Relaxed structures: amorphous ErTaO4 on 4H-SiC

The learned potential PET-MAD made the insulator by melting and quenching. DFT then relaxed each cell, the stacks only partly.

A periodic stack with two interfaces, and hydrogen caps where the channel is cut (C120Er15H24O72Si120Ta15), relaxed in r2SCAN:
366
Lattice="9.2284 5.328 0 -9.2284 5.328 0 0 0 44.4862" pbc="T T T"
Si 1.596 2.612 0.001
Si -3.128 5.306 0.012
Si 3.045 5.313 -0.002
Si -6.151 5.324 0.076
Si -4.602 7.976 0.089
C 6.13 7.108 0.539
C 0.003 1.784 0.595
C -1.56 4.427 0.604
C 1.515 4.411 0.586
C 4.609 4.448 0.606
C 7.677 4.432 0.554
C -7.718 4.457 0.612
C 0.007 7.103 0.565
C 3.051 7.091 0.62
C -4.643 4.419 0.669
C -6.135 7.087 0.686
C -3.085 7.08 0.672
Si 0.001 1.78 2.501
Si -4.618 4.434 2.532
Si -1.541 4.435 2.501
Si 1.531 4.434 2.498
Si 4.618 4.445 2.508
Si 7.687 4.438 2.482
Si -6.149 7.099 2.546
Si -3.076 7.097 2.529
Si 0.004 7.103 2.486
Si 3.07 7.101 2.507
Si 6.147 7.105 2.481
Si 1.529 9.77 2.51
C -1.538 0.888 3.142
C 1.538 0.888 3.142
C -6.152 3.552 3.142
C -3.076 3.552 3.142
C 0 3.552 3.142
C 3.076 3.552 3.142
C 6.152 3.552 3.142
C -4.614 6.216 3.142
C -1.538 6.216 3.142
C 1.538 6.216 3.142
C 4.614 6.216 3.142
C 0 8.88 3.142
Si -1.538 0.888 5.036
Si 1.538 0.888 5.036
Si -6.152 3.552 5.036
Si -3.076 3.552 5.036
Si 0 3.552 5.036
Si 3.076 3.552 5.036
Si 6.152 3.552 5.036
Si -4.614 6.216 5.036
Si -1.538 6.216 5.036
Si 1.538 6.216 5.036
Si 4.614 6.216 5.036
Si 0 8.88 5.036
C -3.076 1.776 5.666
C 0 1.776 5.666
C 3.076 1.776 5.666
C -7.69 4.44 5.666
C -4.614 4.44 5.666
C -1.538 4.44 5.666
C 1.538 4.44 5.666
C 4.614 4.44 5.666
C 7.69 4.44 5.666
C -3.076 7.104 5.666
C 0 7.104 5.666
C 3.076 7.104 5.666
Si -3.076 1.776 7.554
Si 0 1.776 7.554
Si 3.076 1.776 7.554
Si -7.69 4.44 7.554
Si -4.614 4.44 7.554
Si -1.538 4.44 7.554
Si 1.538 4.44 7.554
Si 4.614 4.44 7.554
Si 7.69 4.44 7.554
Si -3.076 7.104 7.554
Si 0 7.104 7.554
Si 3.076 7.104 7.554
C 0 0 8.178
C -4.614 2.664 8.178
C -1.538 2.664 8.178
C 1.538 2.664 8.178
C 4.614 2.664 8.178
C -6.152 5.328 8.178
C -3.076 5.328 8.178
C 0 5.328 8.178
C 3.076 5.328 8.178
C 6.152 5.328 8.178
C -1.538 7.992 8.178
C 1.538 7.992 8.178
Si 0 0 10.071
Si -4.614 2.664 10.071
Si -1.538 2.664 10.071
Si 1.538 2.664 10.071
Si 4.614 2.664 10.071
Si -6.152 5.328 10.071
Si -3.076 5.328 10.071
Si 0 5.328 10.071
Si 3.076 5.328 10.071
Si 6.152 5.328 10.071
Si -1.538 7.992 10.071
Si 1.538 7.992 10.071
C -3.076 1.776 10.702
C 0 1.776 10.702
C 3.076 1.776 10.702
C -7.69 4.44 10.702
C -4.614 4.44 10.702
C -1.538 4.44 10.702
C 1.538 4.44 10.702
C 4.614 4.44 10.702
C 7.69 4.44 10.702
C -3.076 7.104 10.702
C 0 7.104 10.702
C 3.076 7.104 10.702
H -3.076 1.776 11.772
H 0 1.776 11.772
H 3.076 1.776 11.772
H -7.69 4.44 11.772
H -4.614 4.44 11.772
H -1.538 4.44 11.772
H 1.538 4.44 11.772
H 4.614 4.44 11.772
H 7.69 4.44 11.772
H -3.076 7.104 11.772
H 0 7.104 11.772
H 3.076 7.104 11.772
H -3.076 1.776 15.632
H 0 1.776 15.632
H 3.076 1.776 15.632
H -7.69 4.44 15.632
H -4.614 4.44 15.632
H -1.538 4.44 15.632
H 1.538 4.44 15.632
H 4.614 4.44 15.632
H 7.69 4.44 15.632
H -3.076 7.104 15.632
H 0 7.104 15.632
H 3.076 7.104 15.632
C -3.076 1.776 16.702
C 0 1.776 16.702
C 3.076 1.776 16.702
C -7.69 4.44 16.702
C -4.614 4.44 16.702
C -1.538 4.44 16.702
C 1.538 4.44 16.702
C 4.614 4.44 16.702
C 7.69 4.44 16.702
C -3.076 7.104 16.702
C 0 7.104 16.702
C 3.076 7.104 16.702
Si 0 0 17.333
Si -4.614 2.664 17.333
Si -1.538 2.664 17.333
Si 1.538 2.664 17.333
Si 4.614 2.664 17.333
Si -6.152 5.328 17.333
Si -3.076 5.328 17.333
Si 0 5.328 17.333
Si 3.076 5.328 17.333
Si 6.152 5.328 17.333
Si -1.538 7.992 17.333
Si 1.538 7.992 17.333
C 0 0 19.227
C -4.614 2.664 19.227
C -1.538 2.664 19.227
C 1.538 2.664 19.227
C 4.614 2.664 19.227
C -6.152 5.328 19.227
C -3.076 5.328 19.227
C 0 5.328 19.227
C 3.076 5.328 19.227
C 6.152 5.328 19.227
C -1.538 7.992 19.227
C 1.538 7.992 19.227
Si -3.076 1.776 19.85
Si 0 1.776 19.85
Si 3.076 1.776 19.85
Si -7.69 4.44 19.85
Si -4.614 4.44 19.85
Si -1.538 4.44 19.85
Si 1.538 4.44 19.85
Si 4.614 4.44 19.85
Si 7.69 4.44 19.85
Si -3.076 7.104 19.85
Si 0 7.104 19.85
Si 3.076 7.104 19.85
C -3.076 1.776 21.738
C 0 1.776 21.738
C 3.076 1.776 21.738
C -7.69 4.44 21.738
C -4.614 4.44 21.738
C -1.538 4.44 21.738
C 1.538 4.44 21.738
C 4.614 4.44 21.738
C 7.69 4.44 21.738
C -3.076 7.104 21.738
C 0 7.104 21.738
C 3.076 7.104 21.738
Si -1.538 0.888 22.369
Si 1.538 0.888 22.369
Si -6.152 3.552 22.369
Si -3.076 3.552 22.369
Si 0 3.552 22.369
Si 3.076 3.552 22.369
Si 6.152 3.552 22.369
Si -4.614 6.216 22.369
Si -1.538 6.216 22.369
Si 1.538 6.216 22.369
Si 4.614 6.216 22.369
Si 0 8.88 22.369
C -1.538 0.888 24.262
C 1.538 0.888 24.262
C -6.152 3.552 24.262
C -3.076 3.552 24.262
C 0 3.552 24.262
C 3.076 3.552 24.262
C 6.152 3.552 24.262
C -4.614 6.216 24.262
C -1.538 6.216 24.262
C 1.538 6.216 24.262
C 4.614 6.216 24.262
C 0 8.88 24.262
Si -3.068 1.774 24.895
Si 0.006 1.777 24.874
Si -4.619 4.434 24.909
Si -1.536 4.444 24.893
Si 1.535 4.445 24.898
Si 4.614 4.445 24.875
Si -6.152 7.094 24.86
Si -3.059 7.098 24.902
Si -0.001 7.106 24.934
Si 3.074 7.108 24.901
Si -1.537 9.767 24.908
Si 1.539 9.766 24.925
C -6.129 7.086 26.718
C -3.037 1.769 26.8
C 0.037 1.791 26.752
C -7.687 4.447 26.845
C -4.616 4.417 26.826
C -1.53 4.444 26.786
C 1.534 4.448 26.813
C 4.613 4.445 26.752
C 7.695 4.455 26.808
C -3.035 7.091 26.806
C 0.003 7.112 26.847
C 3.081 7.113 26.782
Si 1.6 2.657 27.329
Si -4.592 7.979 27.272
Si 0.003 0.029 27.405
Si -1.487 2.673 27.378
Si -3.075 5.305 27.413
Si 3.075 5.345 27.388
Si 6.142 5.314 27.407
Si 4.638 7.941 27.41
Si -6.144 5.343 27.463
Si -0.009 5.34 27.46
Si -1.52 8.03 27.534
Si 1.545 7.992 27.517
O -4.645 7.904 28.889
O -0.077 0.267 29.05
O 1.734 2.544 29.006
O -1.266 2.754 29.041
O 3.095 5.413 29.022
O -3.071 5.13 29.076
O -0.121 5.31 29.126
O 5.996 5.309 29.065
O -6.061 5.449 29.104
O 4.712 7.779 29.068
O 1.558 7.958 29.127
O -1.547 8.221 29.144
Ta 0.16 1.884 30.212
Ta 3.486 2.373 30.374
Er -5 4.081 30.438
Ta -1.652 4.733 30.413
Ta 4.455 6.002 30.365
Er 7.346 4.431 30.637
Er 1.083 6.706 30.83
O 4.099 4.042 30.981
O 3.377 7.277 31.176
O -0.534 3.373 31.303
O -4.808 6.366 31.294
O -0.65 0.768 31.427
O 1.764 2.151 31.397
O -1.214 6.167 31.41
O -3.063 3.892 31.45
O 5.947 6.184 31.506
O 1.636 4.931 32.105
O 0.948 8.223 32.425
O -2.702 8.923 32.559
Er -1.894 2.25 32.736
Ta 1.792 3.433 33.171
Er -3.811 7.04 33.173
O 3.461 2.655 33.468
O 0.274 2.482 33.837
O 7.815 5.74 33.841
Ta 1.578 8.463 34.15
Ta 6.597 4.412 34.337
O -3.356 5.264 34.302
O 3.339 8.059 34.315
O 5.064 5.295 34.71
O -7.965 4.827 34.828
O 1.751 4.492 34.852
O -2.716 7.904 34.902
O -2.439 2.714 34.957
Er -0.129 0.969 35.438
O 0.726 7.263 35.363
Ta -2.673 4.441 35.784
Er 4.569 7.058 35.845
O -0.823 5.282 35.865
O 7.698 4.572 36.165
Ta 1.124 5.438 36.282
Er -1.335 7.582 36.485
O -4.221 3.757 36.724
O 2.869 5.92 36.937
O -2.978 6.175 37.002
O -0.325 1.434 37.724
O -1.739 3.724 37.7
O 1.072 4.01 37.701
O 5.509 6.531 37.736
O 0.369 6.845 37.895
O 4.066 2.432 38.123
Er 7.105 5.333 38.318
O -2.367 8.369 38.399
Ta -3.604 6.936 38.62
Ta -0.354 3.075 38.697
Er 3.501 4.482 38.657
Er -3.662 3.219 38.784
O -3.188 5.217 39.511
Ta 0.684 6.836 39.707
O -1.941 2.326 39.939
O -0.138 4.838 40.03
O 5.22 4.88 39.953
O 2.335 5.774 40.164
O 1.571 8.445 40.231
O 7.987 5.13 40.369
O -0.956 7.341 40.426
O 4.137 8.102 40.39
O 0.512 2.237 40.469
O 2.979 3.124 40.509
O -6.073 5.443 40.544
O -3.889 7.261 40.67
Er -2.546 8.943 41.277
Ta -0.829 1.337 41.398
Er -1.914 5.622 41.368
Ta -6.298 3.751 41.499
Er 4.387 6.184 41.481
Er 1.393 4.231 41.574
Ta -5.658 7.055 41.562
O 6.101 5.333 42.72
O -0.073 0.213 42.787
O 1.858 2.488 42.842
O -1.465 2.58 42.761
O -0.113 5.244 42.802
O 2.982 5.279 42.835
O 4.344 8.061 42.818
O 1.721 8.237 42.812
O -3.243 5.24 42.901
O -6.116 5.36 42.902
O -1.708 7.806 42.854
O -4.634 7.959 42.934
Si -0.017 0.02 44.446
Si -1.542 2.665 44.439
Si -0.038 5.316 44.447
Si 6.138 5.322 44.406
Si 1.546 8.021 44.444
Si -1.572 7.943 44.456
Si 4.554 8.012 44.465

A periodic stack with two interfaces, and hydrogen caps where the channel is cut (C120Er15H24O72Si120Ta15), relaxed in r2SCAN:
366
Lattice="9.2284 5.328 0 -9.2284 5.328 0 0 0 45.2606" pbc="T T T"
Si 4.641 2.701 0.032
Si 6.156 5.365 0.03
Si 0.003 0.023 0.093
Si -1.548 8.007 0.099
C 3.064 7.121 0.494
C -3.092 1.799 0.624
C -4.597 4.449 0.56
C -1.547 4.442 0.55
C 1.547 4.446 0.61
C -7.68 4.455 0.629
C 4.631 4.465 0.647
C -6.131 7.112 0.59
C -0.002 7.102 0.603
C -0.005 1.791 0.65
C 7.683 4.458 0.659
C -3.075 7.124 0.664
Si -3.082 1.784 2.51
Si -0.002 1.781 2.525
Si -7.684 4.44 2.513
Si -4.607 4.438 2.477
Si -1.542 4.437 2.481
Si 1.54 4.441 2.497
Si 4.616 4.443 2.524
Si 7.685 4.443 2.538
Si -6.147 7.103 2.496
Si -3.079 7.104 2.535
Si 0.005 7.099 2.507
Si 3.073 7.109 2.466
C -1.538 0.888 3.142
C 1.538 0.888 3.142
C -6.152 3.552 3.142
C -3.076 3.552 3.142
C 0 3.552 3.142
C 3.076 3.552 3.142
C 6.152 3.552 3.142
C -4.614 6.216 3.142
C -1.538 6.216 3.142
C 1.538 6.216 3.142
C 4.614 6.216 3.142
C 0 8.88 3.142
Si -1.538 0.888 5.036
Si 1.538 0.888 5.036
Si -6.152 3.552 5.036
Si -3.076 3.552 5.036
Si 0 3.552 5.036
Si 3.076 3.552 5.036
Si 6.152 3.552 5.036
Si -4.614 6.216 5.036
Si -1.538 6.216 5.036
Si 1.538 6.216 5.036
Si 4.614 6.216 5.036
Si 0 8.88 5.036
C -3.076 1.776 5.666
C 0 1.776 5.666
C 3.076 1.776 5.666
C -7.69 4.44 5.666
C -4.614 4.44 5.666
C -1.538 4.44 5.666
C 1.538 4.44 5.666
C 4.614 4.44 5.666
C 7.69 4.44 5.666
C -3.076 7.104 5.666
C 0 7.104 5.666
C 3.076 7.104 5.666
Si -3.076 1.776 7.554
Si 0 1.776 7.554
Si 3.076 1.776 7.554
Si -7.69 4.44 7.554
Si -4.614 4.44 7.554
Si -1.538 4.44 7.554
Si 1.538 4.44 7.554
Si 4.614 4.44 7.554
Si 7.69 4.44 7.554
Si -3.076 7.104 7.554
Si 0 7.104 7.554
Si 3.076 7.104 7.554
C 0 0 8.178
C -4.614 2.664 8.178
C -1.538 2.664 8.178
C 1.538 2.664 8.178
C 4.614 2.664 8.178
C -6.152 5.328 8.178
C -3.076 5.328 8.178
C 0 5.328 8.178
C 3.076 5.328 8.178
C 6.152 5.328 8.178
C -1.538 7.992 8.178
C 1.538 7.992 8.178
Si 0 0 10.071
Si -4.614 2.664 10.071
Si -1.538 2.664 10.071
Si 1.538 2.664 10.071
Si 4.614 2.664 10.071
Si -6.152 5.328 10.071
Si -3.076 5.328 10.071
Si 0 5.328 10.071
Si 3.076 5.328 10.071
Si 6.152 5.328 10.071
Si -1.538 7.992 10.071
Si 1.538 7.992 10.071
C -3.076 1.776 10.702
C 0 1.776 10.702
C 3.076 1.776 10.702
C -7.69 4.44 10.702
C -4.614 4.44 10.702
C -1.538 4.44 10.702
C 1.538 4.44 10.702
C 4.614 4.44 10.702
C 7.69 4.44 10.702
C -3.076 7.104 10.702
C 0 7.104 10.702
C 3.076 7.104 10.702
H -3.076 1.776 11.772
H 0 1.776 11.772
H 3.076 1.776 11.772
H -7.69 4.44 11.772
H -4.614 4.44 11.772
H -1.538 4.44 11.772
H 1.538 4.44 11.772
H 4.614 4.44 11.772
H 7.69 4.44 11.772
H -3.076 7.104 11.772
H 0 7.104 11.772
H 3.076 7.104 11.772
H -3.076 1.776 15.632
H 0 1.776 15.632
H 3.076 1.776 15.632
H -7.69 4.44 15.632
H -4.614 4.44 15.632
H -1.538 4.44 15.632
H 1.538 4.44 15.632
H 4.614 4.44 15.632
H 7.69 4.44 15.632
H -3.076 7.104 15.632
H 0 7.104 15.632
H 3.076 7.104 15.632
C -3.076 1.776 16.702
C 0 1.776 16.702
C 3.076 1.776 16.702
C -7.69 4.44 16.702
C -4.614 4.44 16.702
C -1.538 4.44 16.702
C 1.538 4.44 16.702
C 4.614 4.44 16.702
C 7.69 4.44 16.702
C -3.076 7.104 16.702
C 0 7.104 16.702
C 3.076 7.104 16.702
Si 0 0 17.333
Si -4.614 2.664 17.333
Si -1.538 2.664 17.333
Si 1.538 2.664 17.333
Si 4.614 2.664 17.333
Si -6.152 5.328 17.333
Si -3.076 5.328 17.333
Si 0 5.328 17.333
Si 3.076 5.328 17.333
Si 6.152 5.328 17.333
Si -1.538 7.992 17.333
Si 1.538 7.992 17.333
C 0 0 19.227
C -4.614 2.664 19.227
C -1.538 2.664 19.227
C 1.538 2.664 19.227
C 4.614 2.664 19.227
C -6.152 5.328 19.227
C -3.076 5.328 19.227
C 0 5.328 19.227
C 3.076 5.328 19.227
C 6.152 5.328 19.227
C -1.538 7.992 19.227
C 1.538 7.992 19.227
Si -3.076 1.776 19.85
Si 0 1.776 19.85
Si 3.076 1.776 19.85
Si -7.69 4.44 19.85
Si -4.614 4.44 19.85
Si -1.538 4.44 19.85
Si 1.538 4.44 19.85
Si 4.614 4.44 19.85
Si 7.69 4.44 19.85
Si -3.076 7.104 19.85
Si 0 7.104 19.85
Si 3.076 7.104 19.85
C -3.076 1.776 21.738
C 0 1.776 21.738
C 3.076 1.776 21.738
C -7.69 4.44 21.738
C -4.614 4.44 21.738
C -1.538 4.44 21.738
C 1.538 4.44 21.738
C 4.614 4.44 21.738
C 7.69 4.44 21.738
C -3.076 7.104 21.738
C 0 7.104 21.738
C 3.076 7.104 21.738
Si -1.538 0.888 22.368
Si 1.538 0.888 22.368
Si -6.152 3.552 22.368
Si -3.076 3.552 22.368
Si 0 3.552 22.368
Si 3.076 3.552 22.368
Si 6.152 3.552 22.368
Si -4.614 6.216 22.368
Si -1.538 6.216 22.368
Si 1.538 6.216 22.368
Si 4.614 6.216 22.368
Si 0 8.88 22.368
C -1.538 0.888 24.262
C 1.538 0.888 24.262
C -6.152 3.552 24.262
C -3.076 3.552 24.262
C 0 3.552 24.262
C 3.076 3.552 24.262
C 6.152 3.552 24.262
C -4.614 6.216 24.262
C -1.538 6.216 24.262
C 1.538 6.216 24.262
C 4.614 6.216 24.262
C 0 8.88 24.262
Si -3.075 1.775 24.88
Si 0.003 1.778 24.889
Si -4.62 4.433 24.893
Si -1.543 4.436 24.912
Si 1.537 4.436 24.906
Si 4.617 4.436 24.896
Si -6.147 7.104 24.904
Si -3.074 7.104 24.906
Si 0 7.1 24.915
Si 3.074 7.102 24.895
Si -1.539 9.759 24.89
Si 1.536 9.76 24.889
C 0.009 1.77 26.781
C -4.639 4.407 26.791
C -1.562 4.417 26.826
C 1.535 4.419 26.833
C 4.622 4.431 26.797
C -6.137 7.098 26.805
C -3.073 7.099 26.784
C 0.008 7.084 26.813
C 3.075 7.086 26.79
C 6.16 7.088 26.761
C -1.535 9.744 26.785
C 1.532 9.744 26.778
Si 0.002 10.639 27.342
Si -1.539 2.623 27.426
Si 1.553 2.631 27.432
Si -6.168 5.316 27.373
Si -3.126 5.337 27.417
Si -0.029 5.312 27.441
Si 3.084 5.314 27.38
Si 6.171 5.315 27.356
Si 4.622 7.949 27.394
Si -4.583 7.981 27.48
Si -1.537 7.957 27.469
Si 1.543 7.97 27.469
O -0.01 0.065 29.005
O -6.28 5.328 29.033
O -3.303 5.328 29.021
O 6.218 5.422 29.038
O -1.571 2.474 29.083
O 1.575 2.567 29.112
O 4.703 2.718 29.085
O -0.06 5.225 29.086
O 3.136 5.322 29.073
O 4.642 7.792 29.063
O -1.489 7.959 29.082
O 1.609 7.986 29.102
Ta 4.596 5.971 30.276
Er -2.266 4.179 30.385
Er 1.362 4.559 30.432
Ta 7.844 5.979 30.364
Ta -7.445 6.249 30.389
Er -5.726 3.655 30.588
Er 0.001 8.052 30.597
Er -3.838 7.67 31.025
O -7.67 4.515 31.131
O 0.099 1.48 31.2
O -1.368 9.703 31.22
O -6.008 6.878 31.345
O 4.553 4.465 31.379
O -2.001 6.242 31.423
O 6.27 6.603 31.363
O 3.58 6.991 31.397
O -0.427 4.051 31.639
O -3.954 4.074 31.719
O 0.989 6.267 31.733
Ta -0.754 5.576 32.733
O -0.511 7.513 33.169
O -3.103 8.618 33.191
Er 5.593 5.513 33.33
O -6.464 3.811 33.55
Er -3.798 4.05 33.903
O 1.556 1.762 34.029
Er 1.704 7.211 33.976
O -1.953 5.055 34.055
O 0.783 4.942 34.19
O -4.909 5.94 34.331
O 3.675 6.215 34.275
Ta -6.632 5.472 34.437
Ta -1.648 8.533 34.431
O 7.479 5.084 34.579
O -3.285 1.962 34.675
Ta 1.104 3.271 35.108
O 0.264 8.555 35.19
Ta 4.298 7.054 35.938
O -2.509 7.793 35.879
O -0.343 2.634 36.044
O -4.581 3.615 35.983
O 2.546 3.461 36.192
O -6.939 5.037 36.191
O 2.349 7.4 36.176
Er 7.518 6.257 36.421
O 5.291 5.471 36.46
Ta 0.952 8.713 37.094
Er 4.562 3.385 37.281
O -0.335 10.19 37.36
O -4.477 6.565 37.568
Er -2.322 6.641 37.729
Er -5.221 4.579 37.843
O 4.432 7.488 38.096
O -0.258 7.629 38.063
O -2.761 4.485 38.542
O 2.087 9.16 38.472
O -2.841 8.473 38.566
O 6.795 5.947 38.7
O 3.981 4.741 38.845
Ta 5.04 6.158 39.277
Er -1.216 9.472 39.305
Ta -2.984 4.155 40.334
O -4.812 4.546 40.478
O -3.775 2.255 40.751
O -2.328 5.785 41.062
O -1.569 3.068 41.189
O 1.151 9.423 41.229
O 2.327 3.866 41.317
O 4.972 5.365 41.274
O -4.225 7.878 41.3
O -1.407 8.23 41.3
O 7.835 5.538 41.468
Ta 3.921 4.023 42.148
Er -6.025 3.768 42.177
Ta 6.637 6.74 42.213
Er 0.321 3.641 42.305
Ta -2.824 7.171 42.306
Ta -0.139 9.198 42.477
O -4.532 2.668 43.466
O 1.291 8.207 43.533
O -1.56 2.454 43.583
O 1.479 2.606 43.649
O 4.835 2.819 43.637
O 3.251 5.096 43.603
O -6.136 5.233 43.58
O 0.022 5.259 43.568
O 6.182 5.508 43.642
O -3.085 5.713 43.582
O -1.564 8.063 43.684
O -0.067 10.61 43.714
Si -4.594 2.68 45.13
Si -6.141 5.336 45.197
Si 0.011 5.319 45.19
Si 3.093 5.302 45.233
Si -3.077 5.385 45.214
Si 1.491 8.028 45.212
Si -1.548 2.636 45.253
Si 1.541 2.656 45.252
